Relaxed structures from a DFT study of these cases:
- tetraisopropoxohafnium adsorbed on a full inhibitor layer of (dimethylamino)trimethylsilane (bound by SiMe3(NMe2) → SiC5H14N* + ½ H2; 1.9 per nm²) on bare Ru(0001)
- the reaction Hf(OiPr)4 → C12H27HfO4* + H* (by C-H scission; Hf(OiPr)4 = tetraisopropoxohafnium) at a full inhibitor layer of (dimethylamino)trimethylsilane (bound by SiMe3(NMe2) → SiC5H14N* + ½ H2; 1.9 per nm²) on bare Ru(0001)
- the reaction [C5H14NSi]* + Hf(OiPr)4 → OiPr* + [C5H14NSi]Hf(OiPr)3* (Hf(OiPr)4 = tetraisopropoxohafnium) at a full inhibitor layer of (dimethylamino)trimethylsilane (bound by SiMe3(NMe2) → SiC5H14N* + ½ H2; 1.9 per nm²) on bare Ru(0001)
- tetraisopropoxohafnium adsorbed on a full inhibitor layer of (dimethylamino)trimethylsilane (bound by SiMe3(NMe2) → SiC5H14N* + ½ H2; 1.9 per nm²), less one molecule per cell, on bare Ru(0001)
- the reaction Hf(OiPr)4 → C12H27HfO4* + H* (by C-H scission; Hf(OiPr)4 = tetraisopropoxohafnium) at a full inhibitor layer of (dimethylamino)trimethylsilane (bound by SiMe3(NMe2) → SiC5H14N* + ½ H2; 1.9 per nm²), less one molecule per cell, on bare Ru(0001)

They can include metastable forms and reference structures, such as a clean host or a free molecule. Learned potentials proposed many of the starting structures, and made any amorphous part.

A slab (C22H56HfN2O4Ru100Si2), relaxed in r2SCAN+rVV10 with the first 50 atoms held:
187
Lattice="13.485 0 0 -6.7425 11.6784 0 0 0 27.5" pbc="T T F"
Ru 0 1.557 6
Ru 2.697 1.557 6
Ru 5.394 1.557 6
Ru 8.091 1.557 6
Ru 10.788 1.557 6
Ru -1.349 3.893 6
Ru 1.348 3.893 6
Ru 4.045 3.893 6
Ru 6.742 3.893 6
Ru 9.439 3.893 6
Ru -2.697 6.229 6
Ru 0 6.229 6
Ru 2.697 6.229 6
Ru 5.394 6.229 6
Ru 8.091 6.229 6
Ru -4.046 8.564 6
Ru -1.349 8.564 6
Ru 1.348 8.564 6
Ru 4.045 8.564 6
Ru 6.742 8.564 6
Ru -5.394 10.9 6
Ru -2.697 10.9 6
Ru 0 10.9 6
Ru 2.697 10.9 6
Ru 5.394 10.9 6
Ru 1.348 0.779 8.126
Ru 4.045 0.779 8.126
Ru 6.742 0.779 8.126
Ru 9.439 0.779 8.126
Ru 12.136 0.779 8.126
Ru 0 3.114 8.126
Ru 2.697 3.114 8.126
Ru 5.394 3.114 8.126
Ru 8.091 3.114 8.126
Ru 10.788 3.114 8.126
Ru -1.349 5.45 8.126
Ru 1.348 5.45 8.126
Ru 4.045 5.45 8.126
Ru 6.742 5.45 8.126
Ru 9.439 5.45 8.126
Ru -2.697 7.786 8.126
Ru 0 7.786 8.126
Ru 2.697 7.786 8.126
Ru 5.394 7.786 8.126
Ru 8.091 7.786 8.126
Ru -4.046 10.121 8.126
Ru -1.349 10.121 8.126
Ru 1.348 10.121 8.126
Ru 4.045 10.121 8.126
Ru 6.742 10.121 8.126
Ru 0.006 1.571 10.248
Ru 2.691 1.562 10.239
Ru 5.394 1.568 10.25
Ru 10.779 1.563 10.245
Ru 6.734 3.892 10.237
Ru -2.697 6.229 10.248
Ru 0.004 6.227 10.249
Ru -4.053 8.562 10.249
Ru -1.345 8.556 10.23
Ru 4.043 8.559 10.219
Ru 2.693 10.9 10.247
Ru 5.388 10.887 10.248
Ru 8.089 1.553 10.259
Ru -1.339 3.892 10.257
Ru 1.344 3.887 10.259
Ru 4.044 3.896 10.258
Ru 9.444 3.899 10.254
Ru 2.698 6.23 10.263
Ru 5.397 6.23 10.262
Ru 8.084 6.232 10.27
Ru 1.342 8.574 10.268
Ru 6.744 8.552 10.268
Ru -5.388 10.911 10.255
Ru -2.689 10.885 10.257
Ru 0.003 10.882 10.253
Ru 12.131 0.747 12.286
Ru 1.295 0.763 12.336
Ru 4.01 0.786 12.279
Ru 6.704 0.774 12.298
Ru 9.459 0.798 12.289
Ru 2.72 3.122 12.297
Ru 5.344 3.115 12.286
Ru 8.101 3.106 12.281
Ru 10.765 3.133 12.29
Ru 4.017 5.449 12.316
Ru 9.481 5.443 12.278
Ru -1.359 5.482 12.286
Ru 1.367 5.467 12.296
Ru -2.676 7.785 12.287
Ru 0.002 7.766 12.306
Ru 2.716 7.759 12.292
Ru 5.372 7.802 12.343
Ru -4.031 10.126 12.29
Ru 4.061 10.079 12.271
Ru 6.742 10.125 12.308
Ru -1.341 10.158 12.341
Ru -0.009 3.145 12.395
Ru 6.745 5.395 12.358
Ru 8.115 7.769 12.371
Ru 1.418 10.142 12.392
C 0.028 0.237 14.046
C -1.072 11.286 14.147
H 12.379 0.466 14.157
H 6.306 0.563 14.207
H 7.82 3.384 14.25
H -3.194 8.048 14.423
H -4.409 10.232 14.433
O 8.293 7.632 14.477
H 6.829 10.899 14.497
H 9.876 0.231 14.561
O 6.864 5.18 14.567
H 0.178 7.763 14.624
H -2.007 11.626 14.619
H 8.227 0.878 14.734
N -0.121 3.097 14.689
H -1.946 4.147 14.737
N 1.634 10.426 14.675
H 3.019 2.191 14.834
H 11.354 2.385 14.782
H 3.593 9.642 14.818
H 1.638 4.245 14.931
H 0.133 5.179 14.891
Hf 6.249 7.099 14.918
C 8.897 0.077 15.048
H 2.319 8.433 14.976
H 5.543 2.943 15.107
C -1.523 3.221 15.144
C 7.421 3.999 15.107
C -4.06 8.186 15.122
C 2.593 9.456 15.232
Si 0.616 1.531 15.256
C 0.598 4.255 15.254
Si -0.057 10.186 15.265
H 9.368 4.823 15.382
H -1.367 8.075 15.403
C -0.313 8.344 15.421
C -4.216 9.671 15.369
H 2.821 0.626 15.606
C 2.443 1.652 15.591
H 2.577 6.259 15.557
C 6.383 3.137 15.783
H 3.791 4.121 15.792
O 4.549 6.656 15.768
H -3.304 10.079 15.813
C 8.618 4.295 15.974
H -5.067 9.849 16.031
H 9.057 0.146 16.134
H 6.828 2.181 16.065
H -1.584 3.261 16.24
H -3.293 6.474 16.209
H 9.055 3.362 16.341
C 3.364 6.163 16.325
H 2.655 9.569 16.323
H 0.548 4.249 16.354
C -3.719 7.455 16.412
H 0.112 8.001 16.372
O 6.664 8.242 16.499
H 2.629 2.09 16.574
H 6.008 3.621 16.685
C 3.537 4.7 16.678
H 8.337 4.913 16.831
H 12.333 0.846 16.93
C -0.114 1.185 16.953
H 8.866 7.348 17.015
H -2.988 8.029 16.986
C -0.18 10.829 17.032
H 6.66 0.234 17.11
H 2.628 4.295 17.123
H 0.487 0.4 17.416
H 4.339 4.6 17.411
H 2.877 7.991 17.417
H -1.166 10.565 17.43
H -0.053 2.059 17.609
C 2.921 6.917 17.576
H 0.562 10.366 17.69
C 6.145 8.251 17.809
H 5.057 8.382 17.76
H 6.058 6.093 17.93
H 1.925 6.574 17.87
H 6.455 10.359 18.112
H 3.603 6.72 18.406
C 6.439 6.932 18.516
H 7.825 9.347 18.605
C 6.734 9.419 18.584
H 7.517 6.804 18.651
H 5.971 6.9 19.503
H 6.368 9.43 19.613

A slab (C10H28N2Ru100Si2), relaxed in r2SCAN+rVV10 with the first 50 atoms held:
142
Lattice="13.485 0 0 -6.7425 11.6784 0 0 0 25" pbc="T T F"
Ru 0 1.557 6
Ru 2.697 1.557 6
Ru 5.394 1.557 6
Ru 8.091 1.557 6
Ru 10.788 1.557 6
Ru -1.349 3.893 6
Ru 1.348 3.893 6
Ru 4.045 3.893 6
Ru 6.742 3.893 6
Ru 9.439 3.893 6
Ru -2.697 6.229 6
Ru 0 6.229 6
Ru 2.697 6.229 6
Ru 5.394 6.229 6
Ru 8.091 6.229 6
Ru -4.046 8.564 6
Ru -1.349 8.564 6
Ru 1.348 8.564 6
Ru 4.045 8.564 6
Ru 6.742 8.564 6
Ru -5.394 10.9 6
Ru -2.697 10.9 6
Ru 0 10.9 6
Ru 2.697 10.9 6
Ru 5.394 10.9 6
Ru 1.348 0.779 8.126
Ru 4.045 0.779 8.126
Ru 6.742 0.779 8.126
Ru 9.439 0.779 8.126
Ru 12.136 0.779 8.126
Ru 0 3.114 8.126
Ru 2.697 3.114 8.126
Ru 5.394 3.114 8.126
Ru 8.091 3.114 8.126
Ru 10.788 3.114 8.126
Ru -1.349 5.45 8.126
Ru 1.348 5.45 8.126
Ru 4.045 5.45 8.126
Ru 6.742 5.45 8.126
Ru 9.439 5.45 8.126
Ru -2.697 7.786 8.126
Ru 0 7.786 8.126
Ru 2.697 7.786 8.126
Ru 5.394 7.786 8.126
Ru 8.091 7.786 8.126
Ru -4.046 10.121 8.126
Ru -1.349 10.121 8.126
Ru 1.348 10.121 8.126
Ru 4.045 10.121 8.126
Ru 6.742 10.121 8.126
Ru 2.695 1.565 10.24
Ru 5.395 1.568 10.246
Ru 8.095 1.559 10.247
Ru 6.741 3.894 10.247
Ru -0.002 6.227 10.249
Ru -1.346 8.559 10.226
Ru 4.046 8.566 10.248
Ru -2.698 10.888 10.249
Ru 0.008 10.888 10.25
Ru 5.385 10.891 10.245
Ru 0.006 1.569 10.252
Ru 10.776 1.562 10.253
Ru -1.341 3.888 10.26
Ru 1.348 3.887 10.263
Ru 4.045 3.894 10.256
Ru 9.438 3.897 10.261
Ru -2.7 6.226 10.252
Ru 2.696 6.228 10.257
Ru 5.394 6.231 10.251
Ru 8.092 6.23 10.251
Ru -4.049 8.565 10.251
Ru 1.341 8.571 10.261
Ru 6.741 8.558 10.259
Ru -5.385 10.909 10.256
Ru 2.688 10.895 10.257
Ru 12.127 0.749 12.294
Ru 1.299 0.761 12.336
Ru 4.04 0.766 12.3
Ru 6.72 0.799 12.299
Ru 9.441 0.8 12.295
Ru 2.722 3.121 12.296
Ru 8.098 3.127 12.303
Ru 10.749 3.124 12.298
Ru 5.383 3.154 12.301
Ru 4.047 5.449 12.306
Ru 6.742 5.442 12.305
Ru -1.361 5.48 12.291
Ru 1.355 5.471 12.295
Ru 9.44 5.457 12.305
Ru -2.706 7.787 12.298
Ru -0.019 7.762 12.291
Ru 2.711 7.767 12.294
Ru 5.387 7.778 12.307
Ru 8.099 7.782 12.306
Ru -4.044 10.08 12.301
Ru 4.044 10.093 12.286
Ru 6.76 10.111 12.318
Ru -1.356 10.167 12.331
Ru 0.01 3.146 12.407
Ru 1.376 10.096 12.414
C 0.052 0.232 14.038
C -1.181 11.506 14.032
H 12.399 0.449 14.156
H 6.326 0.687 14.176
H 4.643 0.272 14.473
H 6.874 10.886 14.474
N 0.001 3.116 14.725
N 1.331 10.119 14.728
H 11.424 2.59 14.839
H -1.728 4.33 14.812
H -1.007 7.914 14.822
H 3.2 11.091 14.83
H 8.555 0.513 14.871
H 3.05 2.042 14.933
H 1.873 4.106 14.944
H 0.457 5.168 14.914
H 1.338 8.003 14.935
H 2.934 8.764 14.96
C -1.38 3.367 15.202
C 2.185 11.224 15.222
Si 0.618 1.496 15.291
C 0.84 4.206 15.276
C 1.895 8.87 15.291
Si -0.403 10.326 15.26
C -1.207 8.676 15.583
H -2.294 8.814 15.592
C 2.434 1.567 15.7
H 2.782 0.533 15.805
H -1.422 3.398 16.298
H 2.229 11.231 16.319
H 0.805 4.21 16.376
H 1.879 8.892 16.391
H -0.903 8.291 16.561
H 2.596 2.075 16.655
H 12.177 0.931 16.806
H 6.719 0.547 16.862
C -0.234 1.091 16.917
C -0.387 11.198 16.924
H 0.199 0.164 17.305
H -1.414 11.235 17.3
H -0.081 1.862 17.678
H 0.209 10.666 17.67

A slab (C22H56HfN2O4Ru100Si2), relaxed in r2SCAN+rVV10 with the first 50 atoms held:
187
Lattice="13.485 0 0 -6.7425 11.6784 0 0 0 27.5" pbc="T T F"
Ru 0 1.557 6
Ru 2.697 1.557 6
Ru 5.394 1.557 6
Ru 8.091 1.557 6
Ru 10.788 1.557 6
Ru -1.349 3.893 6
Ru 1.348 3.893 6
Ru 4.045 3.893 6
Ru 6.742 3.893 6
Ru 9.439 3.893 6
Ru -2.697 6.229 6
Ru 0 6.229 6
Ru 2.697 6.229 6
Ru 5.394 6.229 6
Ru 8.091 6.229 6
Ru -4.046 8.564 6
Ru -1.349 8.564 6
Ru 1.348 8.564 6
Ru 4.045 8.564 6
Ru 6.742 8.564 6
Ru -5.394 10.9 6
Ru -2.697 10.9 6
Ru 0 10.9 6
Ru 2.697 10.9 6
Ru 5.394 10.9 6
Ru 1.348 0.779 8.126
Ru 4.045 0.779 8.126
Ru 6.742 0.779 8.126
Ru 9.439 0.779 8.126
Ru 12.136 0.779 8.126
Ru 0 3.114 8.126
Ru 2.697 3.114 8.126
Ru 5.394 3.114 8.126
Ru 8.091 3.114 8.126
Ru 10.788 3.114 8.126
Ru -1.349 5.45 8.126
Ru 1.348 5.45 8.126
Ru 4.045 5.45 8.126
Ru 6.742 5.45 8.126
Ru 9.439 5.45 8.126
Ru -2.697 7.786 8.126
Ru 0 7.786 8.126
Ru 2.697 7.786 8.126
Ru 5.394 7.786 8.126
Ru 8.091 7.786 8.126
Ru -4.046 10.121 8.126
Ru -1.349 10.121 8.126
Ru 1.348 10.121 8.126
Ru 4.045 10.121 8.126
Ru 6.742 10.121 8.126
Ru 0.008 1.571 10.244
Ru 2.693 1.56 10.229
Ru 5.401 1.565 10.25
Ru 10.775 1.567 10.241
Ru 6.749 3.885 10.237
Ru 0.003 6.224 10.245
Ru -1.349 8.552 10.229
Ru 4.049 8.561 10.227
Ru -5.385 10.91 10.248
Ru -2.693 10.883 10.249
Ru 2.693 10.897 10.242
Ru 5.392 10.897 10.245
Ru 8.089 1.551 10.259
Ru -1.337 3.892 10.259
Ru 1.343 3.888 10.254
Ru 4.046 3.894 10.256
Ru 9.429 3.888 10.251
Ru -2.701 6.231 10.253
Ru 2.697 6.226 10.259
Ru 5.398 6.235 10.256
Ru 8.089 6.237 10.272
Ru -4.052 8.561 10.25
Ru 1.341 8.572 10.258
Ru 6.74 8.553 10.271
Ru -0.002 10.875 10.263
Ru 6.695 0.72 12.326
Ru 1.308 0.764 12.341
Ru 3.998 0.793 12.268
Ru 9.498 0.776 12.302
Ru 12.129 0.771 12.289
Ru 2.721 3.112 12.288
Ru 5.337 3.109 12.29
Ru 10.773 3.134 12.287
Ru 6.736 5.434 12.342
Ru -1.363 5.479 12.283
Ru 1.369 5.464 12.291
Ru 4.02 5.451 12.301
Ru 9.492 5.457 12.285
Ru -2.687 7.774 12.296
Ru -0.008 7.756 12.302
Ru 2.717 7.756 12.282
Ru 5.361 7.788 12.314
Ru -4.022 10.128 12.281
Ru -1.352 10.133 12.343
Ru 4.066 10.1 12.261
Ru 6.736 10.13 12.292
Ru 0.011 3.151 12.394
Ru 8.063 3.168 12.445
Ru 8.087 7.835 12.394
Ru 1.425 10.12 12.387
H 8.084 1.568 13.248
C 0.044 0.292 14.055
H 12.401 0.549 14.164
H 6.275 0.277 14.313
C -1.029 10.974 14.271
O 6.949 4.976 14.4
C 7.598 3.696 14.502
H 0.242 7.493 14.549
H 6.822 10.943 14.472
H 2.457 8.203 14.642
O 7.933 8.255 14.586
H -4.547 10.032 14.629
H 9.945 0.041 14.682
H 5.646 2.72 14.7
N 0.034 3.155 14.712
H -2.842 8.334 14.662
H 3.708 9.45 14.734
N 1.732 10.202 14.687
H 11.473 2.614 14.811
H -1.693 4.355 14.764
H -1.983 11.219 14.756
H 3.08 2.118 14.904
H 1.891 4.16 14.907
H 9.531 4.596 14.891
H 0.466 5.211 14.87
H 8.317 0.608 15.076
Hf 6.624 6.798 15.101
C 2.705 9.174 15.083
C 6.599 2.823 15.242
C -1.345 3.402 15.175
C 0.86 4.258 15.243
C 2.273 11.469 15.215
Si 0.657 1.548 15.293
C 8.855 3.855 15.334
C -4.718 9.157 15.3
Si 0.067 9.9 15.323
H 6.988 1.825 15.424
H 9.383 2.902 15.39
H 4.054 4.646 15.383
C -0.076 8.041 15.452
C -3.388 8.513 15.598
H 2.853 0.573 15.702
C 2.485 1.604 15.665
H -1.08 7.7 15.693
O 4.837 7.174 15.775
H 2.863 6.704 15.968
H -3.533 7.558 16.105
H 6.376 3.275 16.217
H 2.747 9.069 16.176
H -2.778 9.169 16.225
H -1.405 3.448 16.27
H 8.605 4.186 16.349
H 0.829 4.281 16.345
H 0.592 7.713 16.257
H 7.061 10.009 16.329
H 2.501 11.373 16.285
C 4.044 4.994 16.421
C 3.815 6.494 16.474
H 2.669 2.064 16.641
C -5.426 9.631 16.558
O 7.441 6.429 16.829
H 12.251 1.043 16.883
H 5.005 4.747 16.873
C -0.165 1.254 16.964
H 3.264 4.454 16.962
H -4.854 10.428 17.037
C 0.003 10.509 17.107
H 0.073 11.596 17.182
H 7.957 8.808 17.266
H 0.303 0.403 17.461
H -0.042 2.117 17.625
H -0.953 10.215 17.552
H 0.791 10.07 17.725
C 3.741 7.009 17.904
H 3.61 8.092 17.922
H 9.72 5.713 17.982
C 7.668 6.331 18.215
H -3.954 7.454 18.234
H 7.651 4.17 18.314
H 2.908 6.549 18.441
H 4.667 6.775 18.434
C 9.153 6.474 18.524
H 6.068 4.912 18.591
H 7.127 7.155 18.708
C 7.136 5.018 18.772
H 9.333 6.344 19.594
H 7.302 4.974 19.85

A slab (C22H56HfN2O4Ru100Si2), relaxed in r2SCAN+rVV10 with the first 50 atoms held:
187
Lattice="13.485 0 0 -6.7425 11.6784 0 0 0 27.5" pbc="T T F"
Ru 0 1.557 6
Ru 2.697 1.557 6
Ru 5.394 1.557 6
Ru 8.091 1.557 6
Ru 10.788 1.557 6
Ru -1.349 3.893 6
Ru 1.348 3.893 6
Ru 4.045 3.893 6
Ru 6.742 3.893 6
Ru 9.439 3.893 6
Ru -2.697 6.229 6
Ru 0 6.229 6
Ru 2.697 6.229 6
Ru 5.394 6.229 6
Ru 8.091 6.229 6
Ru -4.046 8.564 6
Ru -1.349 8.564 6
Ru 1.348 8.564 6
Ru 4.045 8.564 6
Ru 6.742 8.564 6
Ru -5.394 10.9 6
Ru -2.697 10.9 6
Ru 0 10.9 6
Ru 2.697 10.9 6
Ru 5.394 10.9 6
Ru 1.348 0.779 8.126
Ru 4.045 0.779 8.126
Ru 6.742 0.779 8.126
Ru 9.439 0.779 8.126
Ru 12.136 0.779 8.126
Ru 0 3.114 8.126
Ru 2.697 3.114 8.126
Ru 5.394 3.114 8.126
Ru 8.091 3.114 8.126
Ru 10.788 3.114 8.126
Ru -1.349 5.45 8.126
Ru 1.348 5.45 8.126
Ru 4.045 5.45 8.126
Ru 6.742 5.45 8.126
Ru 9.439 5.45 8.126
Ru -2.697 7.786 8.126
Ru 0 7.786 8.126
Ru 2.697 7.786 8.126
Ru 5.394 7.786 8.126
Ru 8.091 7.786 8.126
Ru -4.046 10.121 8.126
Ru -1.349 10.121 8.126
Ru 1.348 10.121 8.126
Ru 4.045 10.121 8.126
Ru 6.742 10.121 8.126
Ru 0.007 1.574 10.246
Ru 2.693 1.561 10.231
Ru 5.401 1.562 10.249
Ru 10.772 1.566 10.247
Ru -1.335 3.893 10.249
Ru 6.75 3.888 10.234
Ru 0.003 6.225 10.247
Ru -4.051 8.562 10.247
Ru -1.348 8.551 10.224
Ru 4.048 8.562 10.235
Ru -5.386 10.912 10.245
Ru 2.696 10.89 10.235
Ru 5.389 10.898 10.244
Ru 8.089 1.553 10.263
Ru 1.345 3.888 10.254
Ru 4.047 3.893 10.259
Ru 9.433 3.89 10.256
Ru -2.705 6.232 10.254
Ru 2.697 6.225 10.26
Ru 5.401 6.233 10.261
Ru 8.083 6.234 10.282
Ru 1.342 8.57 10.257
Ru 6.742 8.552 10.271
Ru -2.694 10.883 10.251
Ru -0.001 10.873 10.257
Ru 6.71 0.726 12.29
Ru 1.3 0.768 12.347
Ru 3.993 0.788 12.27
Ru 9.462 0.769 12.294
Ru 12.137 0.775 12.288
Ru 2.716 3.113 12.289
Ru 5.349 3.106 12.294
Ru 10.786 3.141 12.3
Ru -1.373 5.481 12.284
Ru 1.368 5.468 12.292
Ru 4.018 5.453 12.3
Ru 9.488 5.473 12.295
Ru -2.688 7.772 12.292
Ru -0.01 7.759 12.298
Ru 2.717 7.757 12.285
Ru 5.361 7.786 12.314
Ru -4.023 10.133 12.276
Ru -1.354 10.135 12.338
Ru 4.069 10.095 12.262
Ru 6.727 10.128 12.282
Ru 8.038 3.126 12.439
Ru 0.013 3.162 12.395
Ru 6.734 5.431 12.363
Ru 8.098 7.849 12.406
Ru 1.42 10.121 12.385
H 9.439 2.33 13.309
C 0.027 0.364 14.075
H 6.37 0.317 14.23
H 12.384 0.638 14.164
C -1.037 11.076 14.211
O 6.926 4.888 14.406
H 5.456 2.663 14.546
C 7.476 3.56 14.495
H 6.778 11.021 14.499
H 0.074 7.54 14.588
O 7.954 8.387 14.553
N 0.066 3.239 14.722
H 2.329 8.206 14.732
H -2.893 8.633 14.744
N 1.676 10.22 14.678
H -4.717 10.257 14.66
H -1.958 11.43 14.698
H 3.211 11.668 14.675
H -1.609 4.522 14.772
H 0.617 5.273 14.81
H 3.625 9.406 14.821
H 8.326 0.656 14.869
H 3.06 2.063 14.928
H 11.478 2.802 14.881
H 1.982 4.147 14.897
H 9.416 4.322 15.092
Hf 6.907 6.749 15.113
C 2.603 9.18 15.149
C 2.231 11.504 15.147
C 6.377 2.743 15.152
C -1.293 3.565 15.204
C 0.954 4.311 15.218
Si 0.624 1.615 15.323
C -4.82 9.362 15.31
Si -0.003 9.973 15.302
H 6.712 1.735 15.384
C 8.667 3.602 15.433
H 9.141 2.621 15.498
C -0.205 8.123 15.481
C 2.447 1.635 15.725
H -1.22 7.834 15.741
C -3.44 8.873 15.663
H 4.257 4.668 15.813
H 2.782 0.601 15.862
O 5.202 7.156 15.92
H 3.196 6.858 16.034
H 6.091 3.222 16.098
H 2.599 9.12 16.246
H -2.889 9.652 16.195
H 2.368 11.5 16.237
H -1.321 3.65 16.298
H 0.916 4.375 16.318
H 0.456 7.791 16.291
H -3.496 7.983 16.288
H 6.844 10.034 16.291
H 8.332 3.897 16.433
C 7.855 9.713 16.548
C 4.094 6.653 16.632
H 2.636 2.176 16.657
O 8.01 6.389 16.659
C 4.203 5.147 16.794
H 12.155 1.204 16.855
H -2.892 6.058 16.919
C -0.254 1.352 16.971
H 6.73 0.029 17.133
H -5.137 10.51 17.108
C -0.07 10.618 17.073
H 7.776 8.841 17.201
H 3.337 4.748 17.328
H 5.104 4.895 17.361
H 0.148 0.472 17.473
H -1.017 10.316 17.53
H -0.103 2.203 17.643
H 9.946 4.585 17.643
H 0.728 10.199 17.694
C 10.042 5.663 17.774
H 3.992 8.449 17.83
C 8.674 6.329 17.897
C 3.986 7.367 17.97
H 8.837 7.364 18.239
H 3.067 7.085 18.489
H 7.603 4.597 18.603
H 4.835 7.105 18.604
H -2.859 5.848 18.678
C 7.8 5.624 18.923
H 6.846 6.14 19.032
H 8.293 5.594 19.897

A slab (C10H28N2Ru100Si2), relaxed in r2SCAN+rVV10 with the first 50 atoms held:
142
Lattice="13.485 0 0 -6.7425 11.6784 0 0 0 25" pbc="T T F"
Ru 0 1.557 6
Ru 2.697 1.557 6
Ru 5.394 1.557 6
Ru 8.091 1.557 6
Ru 10.788 1.557 6
Ru -1.349 3.893 6
Ru 1.348 3.893 6
Ru 4.045 3.893 6
Ru 6.742 3.893 6
Ru 9.439 3.893 6
Ru -2.697 6.229 6
Ru 0 6.229 6
Ru 2.697 6.229 6
Ru 5.394 6.229 6
Ru 8.091 6.229 6
Ru -4.046 8.564 6
Ru -1.349 8.564 6
Ru 1.348 8.564 6
Ru 4.045 8.564 6
Ru 6.742 8.564 6
Ru -5.394 10.9 6
Ru -2.697 10.9 6
Ru 0 10.9 6
Ru 2.697 10.9 6
Ru 5.394 10.9 6
Ru 1.348 0.779 8.126
Ru 4.045 0.779 8.126
Ru 6.742 0.779 8.126
Ru 9.439 0.779 8.126
Ru 12.136 0.779 8.126
Ru 0 3.114 8.126
Ru 2.697 3.114 8.126
Ru 5.394 3.114 8.126
Ru 8.091 3.114 8.126
Ru 10.788 3.114 8.126
Ru -1.349 5.45 8.126
Ru 1.348 5.45 8.126
Ru 4.045 5.45 8.126
Ru 6.742 5.45 8.126
Ru 9.439 5.45 8.126
Ru -2.697 7.786 8.126
Ru 0 7.786 8.126
Ru 2.697 7.786 8.126
Ru 5.394 7.786 8.126
Ru 8.091 7.786 8.126
Ru -4.046 10.121 8.126
Ru -1.349 10.121 8.126
Ru 1.348 10.121 8.126
Ru 4.045 10.121 8.126
Ru 6.742 10.121 8.126
Ru 2.695 1.565 10.24
Ru 5.396 1.568 10.246
Ru 8.094 1.559 10.246
Ru 6.741 3.893 10.247
Ru -0.002 6.226 10.249
Ru -1.346 8.559 10.225
Ru 4.046 8.566 10.248
Ru -2.698 10.888 10.249
Ru 0.008 10.888 10.25
Ru 5.386 10.892 10.245
Ru 0.006 1.569 10.252
Ru 10.777 1.561 10.252
Ru -1.341 3.888 10.26
Ru 1.348 3.887 10.263
Ru 4.045 3.894 10.256
Ru 9.437 3.897 10.261
Ru -2.7 6.226 10.251
Ru 2.696 6.228 10.257
Ru 5.394 6.231 10.252
Ru 8.092 6.23 10.251
Ru -4.049 8.565 10.25
Ru 1.341 8.571 10.26
Ru 6.741 8.558 10.259
Ru -5.385 10.909 10.257
Ru 2.688 10.895 10.257
Ru 12.126 0.75 12.295
Ru 1.299 0.761 12.338
Ru 4.04 0.767 12.301
Ru 6.72 0.798 12.301
Ru 9.442 0.802 12.296
Ru 2.723 3.12 12.296
Ru 8.098 3.126 12.303
Ru 10.75 3.125 12.298
Ru 5.382 3.153 12.301
Ru 4.047 5.449 12.306
Ru 6.742 5.442 12.305
Ru -1.363 5.481 12.29
Ru 1.356 5.471 12.295
Ru 9.44 5.457 12.304
Ru -2.705 7.787 12.297
Ru -0.019 7.762 12.289
Ru 2.711 7.767 12.295
Ru 5.388 7.778 12.308
Ru 8.098 7.782 12.305
Ru -4.044 10.081 12.302
Ru 4.045 10.092 12.287
Ru 6.759 10.11 12.318
Ru -1.355 10.165 12.33
Ru 0.011 3.147 12.406
Ru 1.376 10.096 12.413
C 0.051 0.24 14.041
C -1.178 11.502 14.029
H 12.398 0.454 14.158
H 6.334 0.68 14.175
H 4.646 0.27 14.469
H 6.877 10.895 14.478
N 0.003 3.127 14.725
N 1.329 10.108 14.73
H 11.424 2.61 14.834
H -1.719 4.348 14.815
H -1.025 7.907 14.818
H 3.2 11.073 14.844
H 8.559 0.5 14.876
H 3.05 2.044 14.934
H 1.881 4.106 14.947
H 0.472 5.177 14.893
H 1.34 7.99 14.922
H 2.935 8.755 14.961
C -1.376 3.383 15.202
C 2.184 11.21 15.228
Si 0.617 1.506 15.294
C 0.846 4.217 15.27
C 1.894 8.856 15.286
Si -0.406 10.317 15.257
C -1.213 8.668 15.58
H -2.298 8.815 15.603
C 2.433 1.573 15.703
H 2.777 0.539 15.81
H -1.42 3.409 16.298
H 2.22 11.216 16.325
H 0.804 4.237 16.37
H 1.872 8.87 16.386
H -0.902 8.281 16.556
H 2.597 2.083 16.657
H 12.173 0.952 16.811
H 6.716 0.534 16.868
C -0.236 1.105 16.92
C -0.404 11.19 16.922
H 0.19 0.174 17.307
H -1.438 11.241 17.275
H -0.076 1.874 17.68
H 0.169 10.65 17.681
